Relaxed structures from a DFT study of interstitial H at the P core of the 90° Shockley partial in InP (F-43m)

They can include metastable forms and reference structures, such as a clean host or a free molecule. Learned potentials proposed many of the starting structures, and made any amorphous part.

The defect in the perfect supercell (HIn288P288, charge +3), relaxed in r2SCAN:
577
Lattice="21.7031 -20.4618 0 21.7031 20.4618 0 0 0 16.707" pbc="T T T"
P 21.703 -17.903 0
In 24.114 -17.055 0
P 16.879 -14.492 0
P 24.113 -14.495 -0.001
In 19.29 -13.642 0
In 26.524 -13.648 0.001
P 12.057 -11.082 0
P 19.29 -11.083 -0.002
P 26.522 -11.087 0
In 14.467 -10.232 0
In 21.699 -10.233 -0.001
In 28.93 -10.238 0.01
P 14.468 -7.674 -0.002
In 9.647 -6.822 0
In 24.108 -6.819 -0.001
In 31.346 -6.818 0.021
P 9.647 -4.263 -0.001
P 38.588 -4.262 0.006
In 4.826 -3.412 0.001
In 12.058 -3.414 -0.001
In 33.763 -3.4 0.013
P 4.824 -0.853 0
P 12.059 -0.855 -0.001
P 19.291 -0.852 -0.001
P 40.996 -0.851 0.001
P 33.761 -0.846 0.004
In 0.002 -0.001 0.001
In 7.236 -0.004 0
In 14.47 -0.006 0.001
In 21.7 0.001 -0.001
In 28.932 0.008 0.002
In 36.175 0.005 0.004
P 7.235 2.555 -0.001
P 14.472 2.553 0.003
P 21.703 2.56 0
P 28.936 2.563 -0.001
P 36.172 2.561 0.001
In 9.648 3.401 0.001
In 16.882 3.407 0.002
In 24.113 3.413 0
In 31.347 3.416 0.002
In 38.583 3.411 0.001
P 9.648 5.962 0.003
P 16.883 5.967 0.005
P 24.115 5.971 0.001
P 31.348 5.972 0.001
In 12.06 6.809 0.004
In 19.294 6.818 0.003
In 26.525 6.823 0.001
In 33.759 6.822 0.001
P 12.062 9.373 0.012
P 19.294 9.378 0.006
P 26.526 9.381 0.002
In 14.475 10.226 0.007
In 21.706 10.23 0.004
In 28.938 10.232 0.001
P 14.475 12.786 0.015
P 21.708 12.789 0.006
P 28.939 12.79 0
In 16.89 13.642 0.007
In 24.119 13.641 0.004
P 24.117 16.2 0.002
In 19.298 17.053 0.004
In 20.497 -17.053 2.089
P 20.496 -14.494 2.087
P 27.731 -14.497 2.088
In 15.673 -13.641 2.089
In 22.907 -13.644 2.088
P 15.673 -11.083 2.087
P 22.906 -11.084 2.086
P 30.143 -11.088 2.091
In 10.851 -10.231 2.089
In 18.083 -10.233 2.087
In 25.314 -10.234 2.088
P 10.852 -7.673 2.088
P 18.084 -7.674 2.085
P 25.319 -7.674 2.082
P 32.565 -7.681 2.084
In 13.263 -6.823 2.088
In 20.493 -6.821 2.084
In 27.726 -6.819 2.081
In 34.975 -6.816 2.102
P 6.031 -4.262 2.089
P 13.264 -4.264 2.087
P 20.497 -4.262 2.084
P 27.731 -4.261 2.081
P 34.969 -4.26 2.094
In 8.442 -3.413 2.088
In 15.674 -3.414 2.087
In 22.905 -3.408 2.084
In 30.139 -3.404 2.083
In 37.382 -3.406 2.093
P 1.207 -0.852 2.089
P 8.442 -0.854 2.088
P 15.677 -0.856 2.087
P 22.908 -0.85 2.085
P 30.143 -0.848 2.085
P 37.379 -0.849 2.09
In 3.619 -0.003 2.089
In 10.854 -0.005 2.088
In 18.085 -0.002 2.088
In 25.317 0.003 2.085
In 32.553 0.008 2.092
In 39.791 0.001 2.09
P 3.618 2.557 2.088
P 10.854 2.555 2.088
P 18.087 2.558 2.09
P 25.32 2.561 2.087
P 32.554 2.563 2.089
P 39.789 2.559 2.089
In 6.029 3.405 2.088
In 13.264 3.405 2.09
In 20.498 3.409 2.089
In 27.729 3.416 2.087
In 34.965 3.413 2.09
P 13.265 5.967 2.093
P 20.499 5.968 2.091
P 27.731 5.973 2.088
P 34.965 5.971 2.089
In 8.438 6.812 2.09
In 15.676 6.817 2.093
In 22.91 6.821 2.09
In 30.142 6.823 2.09
P 15.675 9.378 2.097
P 22.91 9.38 2.092
P 30.143 9.381 2.089
In 10.85 10.22 2.099
In 18.088 10.229 2.094
In 25.321 10.231 2.091
P 18.087 12.789 2.095
P 25.324 12.79 2.09
In 20.5 13.641 2.093
In 27.735 13.641 2.09
P 20.5 16.2 2.091
In 22.912 17.051 2.091
P 21.703 -17.904 4.176
In 24.114 -17.055 4.176
P 16.879 -14.493 4.176
P 24.113 -14.495 4.175
In 19.289 -13.643 4.176
In 26.524 -13.646 4.176
P 12.057 -11.082 4.176
P 19.29 -11.084 4.175
P 26.523 -11.086 4.174
In 14.467 -10.232 4.176
In 21.699 -10.233 4.174
In 28.931 -10.234 4.175
P 14.469 -7.674 4.175
P 21.698 -7.674 4.171
P 28.935 -7.674 4.166
In 9.647 -6.822 4.177
In 16.879 -6.823 4.175
In 24.105 -6.819 4.167
In 31.344 -6.817 4.157
P 9.648 -4.264 4.176
P 16.881 -4.264 4.175
P 24.112 -4.261 4.171
P 31.349 -4.26 4.168
P 38.585 -4.261 4.18
In 4.826 -3.412 4.178
In 12.058 -3.414 4.176
In 19.29 -3.411 4.173
In 26.519 -3.405 4.168
In 33.759 -3.403 4.178
P 4.825 -0.853 4.176
P 12.059 -0.856 4.175
P 19.292 -0.853 4.175
P 40.996 -0.851 4.178
P 26.524 -0.848 4.173
P 33.761 -0.847 4.178
In 0.001 -0.001 4.178
In 7.236 -0.004 4.177
In 14.47 -0.006 4.175
In 21.701 0.001 4.175
In 28.932 0.01 4.17
In 36.173 0.004 4.178
P 7.236 2.556 4.176
P 14.472 2.553 4.174
P 21.704 2.559 4.177
P 28.936 2.565 4.174
P 36.171 2.561 4.178
In 9.647 3.404 4.176
In 16.881 3.408 4.178
In 24.113 3.412 4.176
In 31.347 3.416 4.178
In 38.583 3.411 4.177
P 9.647 5.965 4.176
P 16.882 5.969 4.18
P 24.115 5.97 4.178
P 31.348 5.972 4.177
In 12.057 6.817 4.18
In 19.293 6.818 4.179
In 26.526 6.822 4.178
In 33.759 6.822 4.178
P 12.056 9.38 4.191
P 19.291 9.378 4.181
P 26.527 9.381 4.178
In 14.469 10.23 4.185
In 21.704 10.23 4.18
In 28.938 10.232 4.178
P 14.466 12.79 4.193
P 21.708 12.789 4.177
P 28.939 12.79 4.177
In 16.881 13.642 4.183
In 24.12 13.641 4.178
P 24.117 16.2 4.178
In 19.295 17.052 4.179
In 27.707 -6.815 6.238
In 30.129 -3.389 6.24
In 20.497 -17.053 6.265
P 20.496 -14.494 6.264
P 27.73 -14.497 6.263
In 15.673 -13.641 6.265
In 22.906 -13.645 6.263
P 15.674 -11.083 6.264
P 22.905 -11.085 6.262
P 30.14 -11.089 6.261
In 10.851 -10.231 6.266
In 18.084 -10.232 6.264
In 25.313 -10.235 6.26
In 32.546 -10.232 6.277
P 10.852 -7.673 6.265
P 18.085 -7.674 6.263
P 25.307 -7.675 6.256
P 32.54 -7.663 6.252
In 13.263 -6.823 6.264
In 20.494 -6.821 6.261
In 34.962 -6.813 6.28
P 6.03 -4.263 6.265
P 13.264 -4.264 6.264
P 20.496 -4.263 6.262
P 27.727 -4.258 6.257
P 34.969 -4.258 6.264
In 8.442 -3.414 6.265
In 15.675 -3.414 6.263
In 22.903 -3.409 6.259
In 37.384 -3.406 6.267
P 1.207 -0.852 6.265
P 8.442 -0.855 6.264
P 15.676 -0.855 6.263
P 22.908 -0.851 6.263
P 30.141 -0.838 6.259
P 37.379 -0.849 6.266
In 3.619 -0.003 6.265
In 10.853 -0.007 6.264
In 18.085 -0.002 6.264
In 25.316 0.005 6.26
In 32.554 0.009 6.263
In 39.791 0.002 6.266
P 3.617 2.557 6.264
P 10.854 2.553 6.263
P 18.087 2.557 6.265
P 25.32 2.562 6.264
P 32.554 2.564 6.265
P 39.789 2.56 6.265
In 6.029 3.404 6.264
In 13.266 3.397 6.263
In 20.498 3.409 6.265
In 27.73 3.415 6.264
In 34.966 3.414 6.266
P 13.27 5.956 6.258
P 20.499 5.969 6.267
P 27.731 5.972 6.266
P 34.965 5.971 6.265
In 8.438 6.81 6.264
In 15.677 6.819 6.269
In 22.909 6.82 6.267
In 30.142 6.823 6.266
P 15.67 9.382 6.276
P 22.91 9.379 6.267
P 30.143 9.381 6.266
In 18.086 10.228 6.27
In 25.321 10.231 6.267
P 18.098 12.787 6.261
P 25.323 12.79 6.266
In 20.508 13.641 6.266
In 27.734 13.64 6.266
P 20.501 16.2 6.266
In 22.913 17.051 6.266
In 26.521 -13.65 8.35
P 26.519 -11.088 8.35
In 28.927 -10.245 8.34
P 21.699 -7.674 8.35
P 28.896 -7.681 8.339
In 24.105 -6.819 8.346
In 31.253 -6.755 8.27
P 24.109 -4.261 8.348
P 31.342 -4.222 8.341
In 26.512 -3.4 8.338
In 33.767 -3.396 8.343
P 26.523 -0.845 8.35
In 28.932 0.01 8.348
In 12.064 6.794 8.344
In 16.905 13.642 8.347
P 21.703 -17.903 8.353
In 24.114 -17.055 8.352
P 16.879 -14.492 8.353
P 24.111 -14.496 8.351
In 19.29 -13.642 8.353
P 12.057 -11.082 8.353
P 19.29 -11.083 8.352
In 14.467 -10.232 8.353
In 21.699 -10.233 8.351
P 14.469 -7.674 8.352
In 9.647 -6.822 8.354
In 16.878 -6.822 8.351
P 9.647 -4.264 8.353
P 16.88 -4.264 8.351
P 38.59 -4.261 8.353
In 4.825 -3.413 8.354
In 12.058 -3.414 8.352
In 19.289 -3.411 8.351
P 4.824 -0.854 8.353
P 12.059 -0.856 8.352
P 19.292 -0.852 8.352
P 33.761 -0.843 8.353
P 40.997 -0.85 8.354
In 0.003 0 8.354
In 7.236 -0.006 8.353
In 14.47 -0.006 8.352
In 21.701 0.001 8.351
In 36.175 0.007 8.353
P 7.234 2.553 8.352
P 14.471 2.553 8.352
P 21.703 2.559 8.353
P 28.936 2.565 8.353
P 36.172 2.563 8.354
In 9.646 3.398 8.352
In 16.881 3.406 8.354
In 24.113 3.412 8.353
In 31.348 3.415 8.354
In 38.583 3.412 8.354
P 9.648 5.959 8.35
P 16.882 5.966 8.355
P 24.115 5.97 8.355
P 31.348 5.972 8.354
In 19.294 6.818 8.356
In 26.526 6.823 8.354
In 33.759 6.822 8.354
P 12.055 9.354 8.361
P 19.294 9.378 8.356
P 26.526 9.381 8.355
In 14.467 10.231 8.368
In 21.706 10.23 8.356
In 28.938 10.231 8.355
P 14.49 12.799 8.364
P 21.707 12.789 8.355
P 28.939 12.79 8.354
In 24.119 13.641 8.355
P 24.117 16.2 8.354
In 19.3 17.054 8.355
H 33.35 -8.227 9.071
P 32.674 -7.759 10.235
In 20.499 -17.051 10.442
P 20.497 -14.492 10.441
P 27.722 -14.505 10.44
In 15.673 -13.641 10.442
In 22.907 -13.644 10.44
P 15.674 -11.083 10.441
P 22.906 -11.084 10.44
P 30.11 -11.111 10.44
In 10.851 -10.231 10.442
In 18.083 -10.232 10.441
In 25.314 -10.236 10.437
P 10.852 -7.673 10.441
P 18.084 -7.674 10.44
P 25.309 -7.675 10.438
In 13.263 -6.823 10.441
In 20.492 -6.821 10.438
In 27.7 -6.797 10.413
P 6.03 -4.263 10.442
P 13.264 -4.264 10.44
P 20.495 -4.262 10.439
P 27.715 -4.25 10.436
P 34.979 -4.222 10.444
In 8.442 -3.414 10.442
In 15.674 -3.414 10.44
In 22.903 -3.407 10.437
In 30.11 -3.387 10.415
In 37.405 -3.391 10.443
P 1.206 -0.853 10.442
P 8.441 -0.855 10.441
P 15.676 -0.855 10.441
P 22.907 -0.85 10.44
P 30.141 -0.839 10.441
P 37.383 -0.839 10.443
In 3.618 -0.005 10.442
In 10.853 -0.007 10.441
In 18.085 -0.002 10.441
In 25.315 0.005 10.439
In 32.555 0.009 10.441
In 39.797 0.007 10.443
P 3.614 2.554 10.441
P 10.853 2.552 10.44
P 18.087 2.557 10.442
P 25.319 2.562 10.441
P 32.554 2.563 10.443
P 39.791 2.564 10.442
In 6.026 3.397 10.441
In 13.266 3.398 10.441
In 20.497 3.409 10.442
In 27.729 3.416 10.441
In 34.966 3.414 10.443
P 13.267 5.959 10.44
P 20.499 5.968 10.443
P 27.731 5.973 10.442
P 34.965 5.971 10.442
In 8.432 6.784 10.44
In 15.678 6.811 10.444
In 22.91 6.821 10.443
In 30.142 6.823 10.443
P 15.681 9.373 10.445
P 22.91 9.38 10.444
P 30.143 9.381 10.442
In 18.094 10.229 10.446
In 25.321 10.231 10.444
P 18.094 12.789 10.443
P 25.323 12.79 10.443
In 20.507 13.641 10.445
In 27.734 13.64 10.443
P 20.501 16.2 10.443
In 22.913 17.05 10.444
In 35.087 -6.754 10.486
In 10.829 10.094 10.482
P 21.703 -17.903 12.53
In 24.114 -17.055 12.53
P 16.88 -14.492 12.53
P 24.111 -14.495 12.529
In 26.522 -13.651 12.53
In 19.29 -13.642 12.53
P 12.057 -11.082 12.53
P 19.29 -11.083 12.529
P 26.516 -11.088 12.529
In 28.931 -10.275 12.543
In 14.467 -10.232 12.53
In 21.699 -10.232 12.528
P 14.469 -7.673 12.529
P 21.698 -7.673 12.527
P 28.901 -7.7 12.504
In 9.647 -6.822 12.53
In 16.878 -6.822 12.529
In 24.102 -6.816 12.525
P 9.647 -4.264 12.53
P 16.88 -4.264 12.528
P 24.108 -4.26 12.527
P 38.59 -4.259 12.534
P 31.361 -4.216 12.507
In 4.825 -3.413 12.531
In 12.058 -3.414 12.529
In 19.289 -3.41 12.528
In 26.511 -3.399 12.531
In 33.797 -3.388 12.547
P 4.824 -0.854 12.53
P 12.059 -0.856 12.529
P 19.291 -0.852 12.529
P 26.522 -0.845 12.529
P 33.76 -0.839 12.533
P 40.997 -0.849 12.532
In 0.003 0 12.532
In 7.236 -0.006 12.53
In 14.47 -0.006 12.53
In 21.7 0.001 12.529
In 28.929 0.012 12.527
In 36.177 0.008 12.533
P 7.234 2.553 12.53
P 14.471 2.553 12.531
P 21.703 2.56 12.53
P 28.936 2.566 12.53
P 36.172 2.564 12.531
In 9.647 3.397 12.53
In 16.881 3.405 12.531
In 24.113 3.413 12.53
In 31.348 3.416 12.531
In 38.584 3.413 12.531
P 9.646 5.958 12.531
P 16.883 5.965 12.533
P 24.115 5.971 12.531
P 31.348 5.972 12.531
In 12.064 6.784 12.537
In 19.294 6.818 12.532
In 26.525 6.823 12.531
In 33.759 6.823 12.531
P 19.295 9.378 12.534
P 26.526 9.381 12.532
In 14.486 10.216 12.535
In 21.707 10.23 12.533
In 28.938 10.232 12.531
P 21.708 12.789 12.533
P 28.939 12.79 12.531
In 16.914 13.645 12.54
In 24.119 13.641 12.532
P 24.117 16.2 12.531
In 19.302 17.054 12.533
P 12.075 9.35 12.56
P 14.5 12.78 12.564
In 31.171 -6.692 12.836
In 20.498 -17.052 14.619
P 20.496 -14.493 14.618
P 27.729 -14.499 14.618
In 15.673 -13.641 14.619
In 22.906 -13.645 14.618
P 15.674 -11.083 14.618
P 22.904 -11.085 14.617
P 30.136 -11.099 14.63
In 10.851 -10.231 14.619
In 18.084 -10.232 14.618
In 25.313 -10.24 14.621
P 10.852 -7.673 14.618
P 18.084 -7.673 14.617
P 25.308 -7.679 14.611
P 32.593 -7.701 14.634
In 13.262 -6.822 14.618
In 20.492 -6.82 14.616
In 27.704 -6.818 14.63
In 35.004 -6.798 14.636
P 6.03 -4.263 14.619
P 13.264 -4.264 14.617
P 20.495 -4.262 14.616
P 27.732 -4.262 14.61
P 34.977 -4.25 14.633
In 8.442 -3.413 14.619
In 15.674 -3.413 14.617
In 22.902 -3.407 14.617
In 30.131 -3.382 14.633
In 37.395 -3.401 14.625
P 1.207 -0.852 14.619
P 8.441 -0.855 14.618
P 15.675 -0.855 14.618
P 22.907 -0.85 14.617
P 30.144 -0.836 14.615
P 37.38 -0.846 14.621
In 3.619 -0.003 14.619
In 10.853 -0.007 14.618
In 18.085 -0.002 14.618
In 25.315 0.006 14.619
In 32.559 0.012 14.625
In 39.793 0.003 14.621
P 3.617 2.556 14.618
P 10.853 2.553 14.619
P 18.087 2.557 14.62
P 25.319 2.563 14.618
P 32.554 2.565 14.62
P 39.789 2.561 14.619
In 6.028 3.402 14.619
In 13.266 3.396 14.622
In 20.497 3.41 14.619
In 27.729 3.416 14.619
In 34.966 3.415 14.621
P 13.27 5.956 14.627
P 20.498 5.969 14.621
P 27.731 5.973 14.619
P 34.966 5.972 14.619
In 8.438 6.798 14.622
In 15.68 6.812 14.623
In 22.909 6.821 14.621
In 30.142 6.823 14.62
P 15.68 9.374 14.627
P 22.91 9.38 14.622
P 30.143 9.381 14.619
In 10.843 10.186 14.633
In 18.094 10.227 14.624
In 25.321 10.232 14.621
P 18.098 12.787 14.63
P 25.322 12.79 14.621
In 20.509 13.641 14.625
In 27.734 13.641 14.62
P 20.501 16.2 14.622
In 22.913 17.051 14.621
P 21.701 -7.673 16.703
P 28.939 -7.677 16.697
In 16.878 -6.822 16.705
P 16.88 -4.264 16.705
P 24.114 -4.261 16.701
P 31.352 -4.262 16.7
In 19.289 -3.41 16.705
In 26.521 -3.406 16.705
P 26.525 -0.85 16.703
